Relaxed structures from a DFT study of an O vacancy holding one H in amorphous In-Ga oxide (In:Ga = 1:5)

They can include metastable forms and reference structures, such as a clean host or a free molecule. Learned potentials proposed many of the starting structures, and made any amorphous part.

A periodic cell (Ga60HIn12O107, charge +1), relaxed in r2SCAN:
180
Lattice="12.9808 0 0 0 12.9808 0 0 0 12.9808" pbc="T T T"
Ga 0.918 10.091 0.061
O 6.248 9.844 0.215
O 10.856 8.359 0.453
O 12.456 5.217 0.609
O 8.668 0.829 0.809
O 4.471 2.13 0.779
O 0.338 1.663 0.85
O 1.969 3.649 0.889
O 2.113 6.789 0.947
O 9.24 10.856 0.874
Ga 5.524 6.334 0.988
O 7.729 3.778 1.133
Ga 12.786 12.912 1.296
O 4.643 7.972 1.384
Ga 3.827 3.682 1.516
In 10.857 6.502 1.548
Ga 5.064 0.415 1.742
Ga 0.91 5.667 1.741
O 1.102 9.312 1.686
Ga 10.176 9.518 1.728
Ga 7.686 2.027 1.78
In 10.651 2.617 1.784
Ga 9.564 12.443 1.792
Ga 5.449 9.784 1.88
O 7.136 6.31 1.99
O 11.169 0.456 2.087
Ga 2.82 8.303 2.057
O 4.599 5.209 2.238
O 3.603 10.092 2.16
O 5.831 11.722 2.276
Ga 0.85 2.869 2.358
O 10.085 4.747 2.403
O 0.863 12.055 2.514
O 3.493 0.083 2.659
O 6.31 1.41 2.766
Ga 8.03 4.781 2.775
O 11.033 10.696 2.835
O 12.546 6.404 2.935
O 9.782 8.037 2.885
Ga 2.635 11.461 2.932
O 8.978 2.449 3.073
O 12.078 2.951 3.223
O 1.269 4.535 3.232
O 3.48 3.062 3.312
O 6.785 9.569 3.268
In 0.002 10.345 3.447
O 8.649 12.111 3.428
O 1.251 1.587 3.576
In 7.615 7.671 3.551
Ga 6.942 11.437 3.677
O 6.538 3.997 3.848
O 2.39 7.586 3.755
Ga 3.05 1.341 3.975
Ga 5.251 5.343 3.959
In 11.343 4.711 4.239
O 8.47 5.847 4.203
Ga 0.651 7.257 4.223
O 1.912 10.451 4.317
In 12.518 0.865 4.442
Ga 6.237 2.308 4.521
O 5.804 6.995 4.508
O 12.48 8.633 4.529
Ga 2.529 4.159 4.553
Ga 10.713 8.094 4.574
Ga 9.305 2.034 4.835
In 10.099 11.607 4.883
O 10.545 0.749 5.002
O 4.693 1.428 5.011
O 12.255 11.738 5.117
O 3.826 5.295 5.184
O 2.725 12.909 5.232
O 9.855 9.529 5.278
O 6.291 12.069 5.348
O 10.876 6.446 5.359
O 7.676 1.601 5.48
O 9.81 3.711 5.504
O 1.121 6.133 5.637
Ga 4.526 12.562 5.749
O 2.435 2.909 5.965
In 3.031 7.13 6.023
O 8.048 7.738 5.972
Ga 2.235 10.407 6.102
O 12.302 4.03 6.187
In 8.898 5.749 6.206
O 0.343 1.131 6.348
Ga 6.262 7.26 6.291
O 4.013 10.788 6.282
O 5.918 3.067 6.553
Ga 8.572 9.415 6.627
Ga 4.133 2.548 6.744
O 1.637 8.735 6.658
O 8.917 11.396 6.738
Ga 2.012 0.415 6.917
O 4.732 8.046 6.874
Ga 12.59 11.734 6.948
Ga 0.032 5.566 7.012
O 6.791 9.823 6.971
O 6.854 5.71 7.118
Ga 7.078 11.748 7.089
Ga 10.66 3.481 7.225
Ga 7.5 2.037 7.323
Ga 0.605 2.725 7.321
O 1.415 11.648 7.26
O 4.054 0.679 7.362
O 9.436 2.054 7.584
Ga 4.961 9.798 7.596
O 12.054 10.025 7.583
Ga 0.152 8.568 7.813
O 10.038 5.122 7.903
O 12.227 6.902 8
O 7.073 0.411 8.089
O 1.042 4.396 8.106
Ga 5.906 4.438 8.055
O 11.446 12.61 8.066
O 4.092 3.829 8.16
O 2.798 6.554 8.167
O 1.782 1.586 8.422
O 11.951 2.627 8.353
O 9.268 9.149 8.361
O 5.601 11.412 8.373
In 10.391 10.877 8.684
Ga 10.278 0.894 8.755
O 7.16 3.217 8.751
Ga 2.677 4.827 8.804
O 3.569 9.52 8.921
Ga 4.649 12.845 8.941
Ga 10.718 6.171 9.315
Ga 2.829 7.91 9.377
O 1.022 8.529 9.48
O 9.197 12.501 9.507
Ga 8.279 8.499 9.716
O 2.999 12.331 9.675
O 5.734 5.308 9.798
O 6.569 7.987 9.93
Ga 7.403 0.071 9.99
O 8.949 6.742 10.047
Ga 1.823 0.721 10.055
Ga 11.919 2.966 10.168
O 5.511 0.599 10.342
O 10.546 1.813 10.367
O 11.443 4.798 10.408
Ga 3.18 10.634 10.399
Ga 7.1 3.035 10.552
O 2.863 4.827 10.63
O 11.344 7.486 10.601
O 11.22 10.776 10.635
O 0.168 0.567 10.738
Ga 7.149 6.194 10.653
Ga 0.075 8.065 10.963
O 7.952 1.521 11.095
Ga 4.619 4.617 11.112
O 3.487 7.633 11.112
O 4.83 10.461 11.123
O 5.424 3.004 11.323
O 7.91 4.515 11.253
O 7.448 11.691 11.262
O 0.307 3.347 11.377
O 0.891 6.447 11.44
O 8.907 9.085 11.361
Ga 12.083 12.237 11.353
O 2.728 1.573 11.502
O 1.916 10.33 11.603
In 5.416 8.52 11.688
Ga 12.678 5.088 11.772
In 9.37 11.09 11.766
Ga 4.618 1.431 11.94
Ga 9.975 7.671 11.872
Ga 9.584 1.406 11.978
Ga 2.668 6.291 12.137
O 6.355 6.743 12.287
H 12.844 8.92 12.279
Ga 5.943 11.396 12.251
O 10.54 12.842 12.261
Ga 1.434 2.426 12.511
O 10.137 3.026 12.801
Ga 8.884 4.444 12.779
O 4.173 5.267 12.792
O 9.666 6.091 12.824
O 5.139 12.885 12.92
O 12.812 11.608 12.979

A periodic cell (Ga60HIn12O107, charge +1), relaxed in HSE06:
180
Lattice="12.9808 0 0 0 12.9808 0 0 0 12.9808" pbc="T T T"
Ga 0.923 10.104 0.057
O 6.217 9.841 0.205
O 10.864 8.34 0.475
O 12.467 5.223 0.609
O 8.649 0.819 0.809
O 4.477 2.118 0.777
O 0.346 1.659 0.857
O 1.978 3.63 0.895
O 9.263 10.848 0.875
Ga 5.514 6.337 0.984
O 2.117 6.784 0.955
O 7.745 3.774 1.151
Ga 12.784 12.912 1.291
O 4.639 7.964 1.413
Ga 3.825 3.655 1.526
In 10.864 6.489 1.558
Ga 5.064 0.403 1.745
Ga 0.914 5.664 1.746
O 1.107 9.317 1.674
Ga 10.185 9.511 1.737
Ga 7.691 2.024 1.789
In 10.65 2.612 1.8
Ga 9.553 12.443 1.787
Ga 5.443 9.774 1.879
O 7.123 6.304 1.994
O 11.159 0.452 2.056
Ga 2.814 8.303 2.061
O 4.609 5.181 2.22
O 3.602 10.086 2.163
O 5.832 11.714 2.275
Ga 0.851 2.858 2.366
O 10.086 4.749 2.419
O 0.868 12.033 2.478
O 3.501 0.073 2.678
O 6.309 1.409 2.761
Ga 8.02 4.786 2.782
O 11.043 10.682 2.842
O 12.549 6.39 2.938
O 9.772 8.038 2.889
Ga 2.632 11.455 2.912
O 8.988 2.432 3.075
O 12.079 2.96 3.221
O 1.281 4.526 3.226
O 3.469 3.041 3.309
O 6.782 9.56 3.259
In 0.006 10.35 3.442
O 8.651 12.082 3.422
In 7.606 7.665 3.54
O 1.237 1.563 3.574
Ga 6.937 11.424 3.675
O 6.531 3.99 3.849
O 2.374 7.604 3.76
Ga 5.251 5.344 3.942
Ga 3.042 1.331 3.986
In 11.329 4.708 4.246
O 8.452 5.85 4.209
Ga 0.64 7.26 4.22
O 1.9 10.48 4.315
In 12.517 0.878 4.476
Ga 6.24 2.299 4.519
Ga 2.542 4.151 4.545
O 5.816 6.985 4.5
O 12.47 8.635 4.501
Ga 10.705 8.102 4.569
Ga 9.308 2.036 4.84
In 10.098 11.601 4.878
O 10.542 0.745 4.975
O 4.698 1.427 5.015
O 12.248 11.75 5.124
O 3.814 5.317 5.151
O 10.861 6.45 5.341
O 9.859 9.531 5.292
O 6.282 12.064 5.341
O 2.727 12.924 5.254
O 7.681 1.608 5.483
O 9.812 3.711 5.506
O 1.111 6.16 5.643
Ga 4.524 12.569 5.761
O 2.46 2.91 5.954
In 3.021 7.141 6.014
O 8.043 7.742 5.983
Ga 2.227 10.422 6.096
O 12.289 4.047 6.195
In 8.897 5.765 6.203
Ga 6.259 7.254 6.281
O 4.002 10.794 6.272
O 0.346 1.167 6.357
O 5.928 3.057 6.563
Ga 8.566 9.42 6.631
Ga 4.144 2.548 6.742
O 1.631 8.752 6.655
O 8.908 11.396 6.72
O 4.728 8.053 6.842
Ga 2.004 0.43 6.923
Ga 0.034 5.573 7.01
O 6.786 9.83 6.969
Ga 12.579 11.718 6.954
O 6.854 5.709 7.108
Ga 7.075 11.751 7.078
Ga 10.655 3.498 7.23
O 1.403 11.664 7.248
Ga 7.501 2.033 7.329
Ga 0.597 2.736 7.349
O 4.054 0.689 7.371
O 9.441 2.064 7.587
Ga 4.954 9.804 7.573
O 12.052 10.025 7.604
Ga 0.155 8.569 7.817
O 10.036 5.14 7.896
O 12.231 6.904 8
O 7.078 0.407 8.09
O 4.105 3.85 8.139
O 1.061 4.407 8.086
Ga 5.922 4.436 8.053
O 11.43 12.611 8.051
O 2.807 6.568 8.155
O 5.587 11.423 8.342
O 1.778 1.587 8.43
O 11.948 2.658 8.366
O 9.25 9.178 8.372
In 10.383 10.888 8.686
Ga 10.27 0.897 8.756
O 7.165 3.214 8.756
Ga 2.693 4.841 8.785
O 3.576 9.521 8.915
Ga 4.648 12.845 8.942
Ga 10.721 6.166 9.324
Ga 2.834 7.916 9.371
O 1.026 8.518 9.479
O 9.191 12.508 9.494
Ga 8.303 8.486 9.732
O 3.001 12.33 9.684
O 5.753 5.295 9.807
O 6.595 7.978 9.944
Ga 7.407 0.074 9.993
Ga 1.822 0.718 10.059
O 8.961 6.732 10.058
Ga 11.912 2.97 10.182
O 5.513 0.587 10.345
O 10.551 1.807 10.372
O 11.455 4.8 10.416
Ga 3.192 10.632 10.398
Ga 7.092 3.044 10.557
O 2.869 4.842 10.606
O 11.354 7.474 10.614
O 11.196 10.793 10.631
O 0.164 0.549 10.718
Ga 7.152 6.193 10.671
Ga 0.084 8.062 10.966
O 7.954 1.531 11.085
Ga 4.613 4.616 11.102
O 3.502 7.636 11.1
O 4.852 10.461 11.094
O 5.408 2.997 11.311
O 7.9 4.513 11.28
O 7.457 11.699 11.272
Ga 12.064 12.246 11.35
O 0.303 3.341 11.389
O 8.929 9.073 11.372
O 2.721 1.564 11.509
O 0.9 6.453 11.457
O 1.964 10.275 11.623
In 5.424 8.524 11.666
Ga 12.694 5.088 11.776
In 9.365 11.079 11.776
Ga 4.614 1.424 11.942
Ga 9.994 7.662 11.889
Ga 9.575 1.403 11.982
Ga 2.68 6.31 12.139
Ga 5.94 11.396 12.242
O 6.351 6.76 12.294
H 12.821 8.945 12.263
O 10.52 12.836 12.252
Ga 1.434 2.422 12.519
O 10.126 3.011 12.824
Ga 8.888 4.439 12.794
O 4.173 5.284 12.771
O 9.673 6.083 12.838
O 5.131 12.876 12.92
O 12.83 11.624 12.956

A periodic cell (Ga60In12O108), relaxed in r2SCAN:
180
Lattice="12.9808 0 0 0 12.9808 0 0 0 12.9808" pbc="T T T"
O 12.696 11.828 0.03
O 6.333 9.825 0.142
O 10.681 8.408 0.474
O 12.482 5.239 0.604
O 8.379 0.828 0.662
O 4.508 2.087 0.735
O 2.036 3.634 0.84
O 0.288 1.754 0.874
Ga 5.738 6.167 0.907
O 9.134 10.89 0.872
O 7.645 3.834 1.038
O 2.241 6.795 0.999
Ga 12.532 0.078 1.342
O 4.922 7.823 1.262
Ga 3.867 3.651 1.481
In 10.864 6.561 1.512
Ga 5.021 0.341 1.704
Ga 7.552 2.089 1.675
Ga 0.921 5.739 1.724
O 1.369 10.401 1.746
Ga 9.33 12.541 1.698
In 10.616 2.75 1.75
Ga 10.097 9.583 1.761
Ga 5.66 9.714 1.842
O 10.841 0.635 1.853
O 7.291 6.256 1.962
O 4.66 5.199 2.183
Ga 3.285 7.926 2.163
Ga 0.837 2.93 2.324
O 5.809 11.66 2.26
O 10.113 4.811 2.385
O 3.879 9.722 2.402
O 3.384 12.871 2.554
O 6.261 1.366 2.719
Ga 8.09 4.696 2.795
Ga 2.739 11.116 2.772
O 12.579 6.472 2.903
O 9.802 8.055 2.917
O 10.957 10.761 2.85
O 0.301 12.625 2.919
O 8.853 2.603 2.991
O 12.072 3.002 3.183
O 1.343 4.593 3.164
O 6.955 9.555 3.229
O 3.612 2.997 3.258
O 8.573 12.199 3.4
In 7.694 7.607 3.549
In 12.937 10.61 3.478
Ga 6.924 11.437 3.679
O 1.354 1.941 3.761
O 6.527 3.959 3.801
O 2.465 7.54 3.779
Ga 3.039 1.217 3.857
Ga 5.249 5.293 3.943
In 11.376 4.747 4.239
O 8.479 5.772 4.237
Ga 0.68 7.334 4.2
O 1.887 10.507 4.308
In 12.596 0.892 4.448
O 5.813 6.972 4.437
O 12.529 8.736 4.387
Ga 6.191 2.272 4.468
Ga 2.545 3.997 4.477
Ga 10.783 8.161 4.563
Ga 9.294 2.069 4.728
O 10.555 0.803 4.838
In 10.067 11.666 4.827
O 4.662 1.349 4.923
O 3.794 5.236 5.118
O 12.161 11.712 5.245
O 2.669 12.915 5.232
O 10.919 6.499 5.342
O 9.914 9.564 5.298
O 6.237 12.04 5.321
O 7.678 1.603 5.405
O 9.84 3.703 5.468
O 1.069 6.222 5.639
Ga 4.472 12.546 5.71
O 8.063 7.752 5.912
O 2.43 2.956 6.042
In 3.02 7.064 6.034
Ga 2.207 10.405 6.091
O 12.318 4.049 6.161
In 8.941 5.774 6.219
Ga 6.268 7.283 6.225
O 3.986 10.784 6.286
O 0.325 1.142 6.371
O 5.881 3.049 6.46
Ga 8.569 9.45 6.569
O 8.841 11.424 6.635
Ga 4.115 2.539 6.733
O 1.633 8.732 6.676
O 4.72 8.03 6.816
Ga 1.988 0.415 6.922
O 6.762 9.784 6.92
Ga 0.016 5.58 7.002
Ga 7.036 11.731 7.049
Ga 12.569 11.688 7.016
O 6.853 5.731 7.066
Ga 7.505 2.015 7.244
Ga 10.675 3.452 7.194
O 4.068 0.685 7.312
Ga 0.64 2.741 7.316
O 1.403 11.641 7.265
O 9.435 2.024 7.533
Ga 4.944 9.776 7.574
O 12.08 9.986 7.693
O 10.076 5.106 7.878
Ga 0.198 8.549 7.901
O 7.002 0.418 8.029
Ga 5.904 4.442 7.971
O 12.235 6.894 8.037
O 4.116 3.817 8.149
O 1.039 4.421 8.102
O 11.431 12.585 8.117
O 2.844 6.533 8.174
O 11.968 2.629 8.323
O 9.238 9.184 8.31
O 1.793 1.585 8.43
O 5.615 11.376 8.375
O 7.162 3.221 8.643
Ga 10.233 0.87 8.738
In 10.411 10.838 8.747
Ga 2.684 4.8 8.792
O 3.572 9.502 8.914
Ga 4.667 12.853 8.869
Ga 10.774 6.151 9.321
Ga 2.865 7.883 9.395
O 9.137 12.463 9.42
O 3.015 12.347 9.535
O 1.072 8.485 9.558
O 5.761 5.284 9.736
Ga 8.271 8.494 9.656
Ga 7.37 0.025 9.926
O 8.976 6.745 9.948
O 6.564 7.973 9.887
Ga 1.793 0.65 10.052
Ga 11.953 2.882 10.153
O 5.489 0.537 10.327
O 10.49 1.832 10.322
Ga 3.11 10.674 10.341
Ga 7.094 3.024 10.444
O 11.464 4.748 10.387
Ga 7.201 6.164 10.545
O 0.076 0.657 10.637
O 2.903 4.768 10.606
O 11.403 7.451 10.649
O 11.201 10.799 10.687
O 7.917 1.502 10.967
Ga 4.656 4.578 11.05
O 7.951 4.482 11.133
O 3.52 7.597 11.128
Ga 0.148 8.007 11.092
O 4.673 10.359 11.225
O 7.391 11.623 11.171
O 5.436 2.956 11.257
O 8.908 9.077 11.288
Ga 12.025 12.321 11.346
O 0.309 3.309 11.38
O 0.967 6.32 11.422
O 1.725 10.968 11.417
O 2.707 1.501 11.502
In 5.452 8.444 11.697
Ga 12.684 5.046 11.758
Ga 9.994 7.697 11.85
In 9.318 11.071 11.768
Ga 4.609 1.385 11.898
Ga 9.492 1.437 11.934
Ga 2.712 6.238 12.137
O 6.492 6.674 12.216
Ga 5.892 11.355 12.172
O 10.399 12.861 12.17
Ga 1.443 2.402 12.51
Ga 8.843 4.481 12.708
O 4.259 5.231 12.739
O 0.3 8.753 12.674
O 10.055 3.039 12.762
O 9.707 6.079 12.758
Ga 0.944 10.392 12.942
O 5.081 12.815 12.886

A periodic cell (Ga60HIn12O107, net moment 1 μB), relaxed in r2SCAN:
180
Lattice="12.9808 0 0 0 12.9808 0 0 0 12.9808" pbc="T T T"
O 12.899 11.782 0.018
O 6.232 9.88 0.121
Ga 1.458 10.698 0.192
O 10.815 8.283 0.449
O 8.54 0.653 0.707
O 2.525 7.452 0.734
Ga 0.685 7.731 0.699
O 4.53 2.175 0.779
O 12.039 4.516 0.766
O 0.144 1.757 0.86
O 1.98 3.592 0.947
O 9.227 10.786 1.001
Ga 5.83 6.389 1.107
O 7.734 3.782 1.176
Ga 12.767 0.021 1.365
Ga 3.837 3.783 1.422
In 10.904 6.339 1.519
O 0.852 9.471 1.488
In 10.904 2.765 1.603
Ga 5.113 0.471 1.745
Ga 7.809 2.005 1.742
O 5.099 8.002 1.712
Ga 10.238 9.429 1.778
Ga 9.535 12.444 1.825
Ga 5.654 9.871 1.894
O 11.089 0.472 1.994
O 7.451 6.342 1.986
O 12.85 6.869 2.116
O 4.765 5.27 2.165
Ga 3.316 8.23 2.224
O 3.722 10.086 2.185
O 5.928 11.763 2.279
Ga 0.783 3.276 2.4
O 10.05 4.744 2.532
O 3.538 0.126 2.661
O 6.409 1.413 2.745
O 0.784 12.162 2.671
Ga 8.1 4.76 2.85
O 9.874 7.956 2.948
O 11.069 10.615 2.903
Ga 2.648 11.506 2.858
O 9.143 2.36 2.983
O 12.056 2.935 3.306
O 3.496 3.246 3.293
O 6.972 9.632 3.305
In 0.057 10.206 3.446
O 1.28 1.805 3.47
O 1.103 4.793 3.506
O 8.708 12.173 3.491
In 7.736 7.674 3.626
O 2.546 7.526 3.737
Ga 7.012 11.495 3.722
O 6.57 3.993 3.848
Ga 0.814 6.8 3.779
Ga 3.042 1.475 3.907
Ga 5.245 5.308 3.965
O 1.986 10.438 4.239
O 8.478 5.798 4.338
O 12.683 8.32 4.328
In 12.655 0.824 4.364
In 11.172 4.509 4.364
Ga 6.296 2.292 4.489
O 5.874 6.965 4.47
Ga 2.488 4.229 4.61
Ga 10.897 8.009 4.585
Ga 9.364 1.887 4.747
O 4.708 1.463 4.945
In 10.207 11.52 4.859
O 10.667 0.676 4.99
O 12.345 11.653 5.14
O 2.695 0.007 5.169
O 3.859 5.319 5.213
O 6.263 12.089 5.345
O 7.721 1.552 5.45
O 10.98 6.333 5.366
O 10.054 9.422 5.38
O 9.71 3.575 5.601
O 1.137 6.183 5.604
Ga 4.492 12.609 5.68
O 2.486 2.88 5.926
In 2.988 7.199 5.955
O 8.051 7.757 5.987
Ga 2.226 10.463 6.045
O 12.23 3.954 6.229
O 0.327 1.15 6.331
In 8.909 5.763 6.317
Ga 6.25 7.255 6.264
O 4.003 10.841 6.257
O 5.967 3.051 6.536
O 1.663 8.804 6.639
Ga 8.616 9.424 6.609
O 8.888 11.357 6.608
Ga 4.169 2.566 6.694
O 4.728 8.085 6.801
Ga 2.009 0.477 6.875
Ga 12.963 5.561 6.869
O 6.801 9.825 7.009
Ga 12.599 11.714 6.971
Ga 7.068 11.725 7.056
O 6.853 5.748 7.17
O 1.436 11.695 7.234
O 4.046 0.692 7.326
Ga 7.524 2.015 7.297
Ga 10.604 3.42 7.309
Ga 0.528 2.72 7.355
Ga 4.938 9.812 7.558
O 12.093 9.989 7.603
O 9.421 1.972 7.678
Ga 0.183 8.509 7.739
O 12.221 6.872 7.931
O 1.026 4.413 7.997
O 10.063 5.115 7.981
O 7.092 0.372 8.058
O 4.104 3.841 8.116
Ga 5.912 4.438 8.06
O 2.788 6.576 8.082
O 11.424 12.527 8.111
O 1.77 1.618 8.417
O 11.926 2.613 8.422
O 9.259 9.128 8.365
O 5.556 11.4 8.398
O 7.159 3.203 8.738
Ga 2.652 4.843 8.69
Ga 10.247 0.787 8.826
In 10.47 10.757 8.785
O 3.53 9.494 8.893
Ga 4.545 12.815 8.916
Ga 10.911 6.2 9.344
Ga 2.772 7.87 9.346
O 0.963 8.45 9.442
O 9.178 12.332 9.536
Ga 8.274 8.475 9.727
O 2.894 12.329 9.659
O 5.699 5.311 9.807
Ga 7.314 12.966 9.923
O 6.555 8.002 9.989
Ga 1.748 0.762 10.054
O 8.934 6.742 10.148
Ga 11.88 2.947 10.234
O 5.419 0.515 10.34
Ga 2.945 10.594 10.29
O 10.515 1.751 10.405
Ga 7.05 2.98 10.534
O 11.506 4.814 10.502
O 2.774 4.891 10.515
O 11.391 7.628 10.533
O 0.065 0.519 10.617
O 11.674 10.525 10.567
Ga 7.119 6.17 10.684
Ga 12.819 9.001 10.813
O 7.888 1.425 11.009
Ga 4.507 4.577 11.045
O 3.465 7.549 11.038
O 7.23 11.569 11.145
O 5.325 2.956 11.199
O 7.808 4.47 11.283
O 9.006 9.12 11.309
O 1.474 10.255 11.337
O 4.431 10.401 11.323
O 0.332 3.267 11.375
Ga 12.118 12.158 11.367
O 2.651 1.518 11.561
In 5.312 8.503 11.656
Ga 10.021 7.612 11.818
In 9.052 11.05 11.938
Ga 9.495 1.262 11.958
Ga 4.547 1.434 11.955
Ga 12.626 4.894 12.06
O 10.427 12.613 12.076
O 0.793 6.312 12.235
Ga 2.668 6.258 12.179
Ga 5.717 11.399 12.169
O 6.259 6.724 12.311
H 12.925 8.612 12.367
Ga 1.39 2.397 12.62
O 9.939 2.885 12.756
Ga 8.843 4.402 12.768
O 4.027 5.091 12.764
O 9.696 6.018 12.785
O 5.063 12.891 12.934

A periodic cell (Ga60HIn12O107, net moment 1 μB), relaxed in HSE06:
180
Lattice="12.9808 0 0 0 12.9808 0 0 0 12.9808" pbc="T T T"
O 12.888 11.78 0.015
O 6.211 9.886 0.122
Ga 1.439 10.688 0.19
O 10.809 8.27 0.459
O 8.535 0.648 0.707
O 11.983 4.542 0.719
O 2.527 7.452 0.737
Ga 0.688 7.713 0.711
O 4.527 2.174 0.773
O 0.136 1.747 0.862
O 1.965 3.573 0.965
O 9.239 10.785 1.02
Ga 5.839 6.41 1.124
O 7.756 3.787 1.189
Ga 12.762 0.015 1.365
Ga 3.833 3.779 1.409
In 10.9 6.332 1.509
O 0.837 9.457 1.481
In 10.927 2.774 1.596
Ga 7.828 2.011 1.742
O 5.095 8.01 1.728
Ga 5.109 0.475 1.75
Ga 10.248 9.424 1.787
Ga 9.529 12.452 1.832
Ga 5.648 9.877 1.899
O 11.085 0.467 1.975
O 7.451 6.354 2.001
O 4.779 5.262 2.149
O 12.849 6.841 2.115
Ga 3.312 8.24 2.223
O 3.717 10.09 2.188
O 5.925 11.765 2.289
Ga 0.816 3.262 2.445
O 10.053 4.759 2.547
O 3.542 0.131 2.682
O 6.417 1.423 2.729
O 0.784 12.147 2.655
Ga 2.646 11.513 2.848
Ga 8.105 4.773 2.853
O 11.08 10.599 2.917
O 9.17 2.349 2.974
O 9.865 7.966 2.955
O 12.07 2.971 3.291
O 3.491 3.233 3.274
O 6.969 9.631 3.304
In 0.065 10.203 3.438
O 1.272 1.774 3.488
O 1.137 4.791 3.523
O 8.711 12.155 3.491
In 7.741 7.681 3.631
O 2.539 7.543 3.733
Ga 7.011 11.489 3.726
O 6.573 3.993 3.844
Ga 0.817 6.803 3.776
Ga 3.044 1.478 3.937
Ga 5.261 5.318 3.949
O 1.979 10.461 4.239
O 8.468 5.804 4.347
O 12.677 8.322 4.3
In 12.658 0.816 4.392
In 11.158 4.51 4.37
Ga 6.31 2.286 4.477
O 5.892 6.966 4.465
Ga 2.531 4.229 4.6
Ga 10.898 8.016 4.58
Ga 9.374 1.886 4.739
O 4.732 1.454 4.945
In 10.209 11.509 4.854
O 10.672 0.668 4.963
O 2.706 0.015 5.191
O 3.868 5.348 5.187
O 12.339 11.658 5.153
O 6.256 12.077 5.346
O 7.733 1.556 5.441
O 10.969 6.337 5.35
O 10.064 9.42 5.395
O 9.716 3.568 5.596
O 1.129 6.218 5.601
Ga 4.496 12.612 5.693
O 2.547 2.863 5.884
In 2.982 7.214 5.947
O 8.049 7.768 5.991
Ga 2.222 10.478 6.041
O 12.213 3.969 6.237
O 0.339 1.185 6.333
In 8.909 5.787 6.313
Ga 6.25 7.258 6.258
O 3.996 10.847 6.261
O 5.991 3.046 6.538
O 1.661 8.819 6.636
Ga 8.617 9.432 6.617
O 8.869 11.354 6.571
Ga 4.2 2.558 6.69
O 4.725 8.092 6.778
Ga 2.005 0.489 6.882
Ga 12.976 5.559 6.857
O 6.799 9.825 7.026
Ga 12.588 11.685 6.982
Ga 7.065 11.722 7.052
O 6.856 5.755 7.164
O 1.423 11.707 7.223
O 4.05 0.7 7.336
Ga 7.529 2.01 7.295
Ga 10.594 3.437 7.31
Ga 0.507 2.718 7.387
Ga 4.934 9.816 7.55
O 12.092 9.975 7.623
O 9.425 1.98 7.681
Ga 0.193 8.504 7.742
O 12.238 6.862 7.929
O 1.062 4.408 7.951
O 10.054 5.136 7.971
O 7.095 0.369 8.056
O 4.126 3.857 8.089
Ga 5.933 4.44 8.06
O 2.795 6.588 8.069
O 11.407 12.516 8.102
O 1.759 1.613 8.427
O 11.915 2.645 8.434
O 9.243 9.156 8.382
O 5.549 11.407 8.386
O 7.162 3.198 8.742
Ga 2.675 4.852 8.661
Ga 10.23 0.776 8.821
In 10.478 10.752 8.814
O 3.532 9.491 8.897
Ga 4.544 12.813 8.92
Ga 10.93 6.2 9.334
Ga 2.778 7.868 9.345
O 0.967 8.436 9.443
O 9.166 12.326 9.51
Ga 8.278 8.474 9.742
O 2.894 12.328 9.664
O 5.711 5.301 9.817
Ga 7.314 12.965 9.922
O 6.562 8.005 10.019
Ga 1.743 0.754 10.063
Ga 11.863 2.946 10.246
O 8.921 6.746 10.168
O 5.418 0.502 10.345
Ga 2.946 10.593 10.291
O 10.518 1.733 10.405
Ga 7.041 2.983 10.536
O 11.51 4.815 10.491
O 2.781 4.902 10.48
O 11.386 7.62 10.53
O 0.064 0.493 10.616
O 11.698 10.518 10.556
Ga 7.112 6.171 10.707
Ga 12.828 8.994 10.811
O 7.89 1.429 10.997
Ga 4.496 4.566 11.034
O 3.47 7.549 11.037
O 5.311 2.945 11.186
O 7.228 11.583 11.163
O 7.793 4.464 11.303
O 9.025 9.128 11.31
O 1.483 10.239 11.34
O 4.436 10.398 11.313
O 0.317 3.262 11.383
Ga 12.104 12.147 11.371
O 2.636 1.517 11.569
In 5.308 8.508 11.655
Ga 10.021 7.606 11.819
Ga 9.487 1.248 11.955
Ga 4.535 1.431 11.96
Ga 12.63 4.903 12.044
In 9.014 11.036 11.98
O 10.398 12.585 12.046
O 0.802 6.309 12.238
Ga 2.672 6.266 12.177
Ga 5.702 11.405 12.167
O 6.226 6.725 12.322
H 12.911 8.607 12.368
Ga 1.374 2.393 12.63
O 3.987 5.059 12.748
O 9.929 2.865 12.767
Ga 8.851 4.395 12.769
O 9.667 6.027 12.794
O 5.05 12.891 12.941
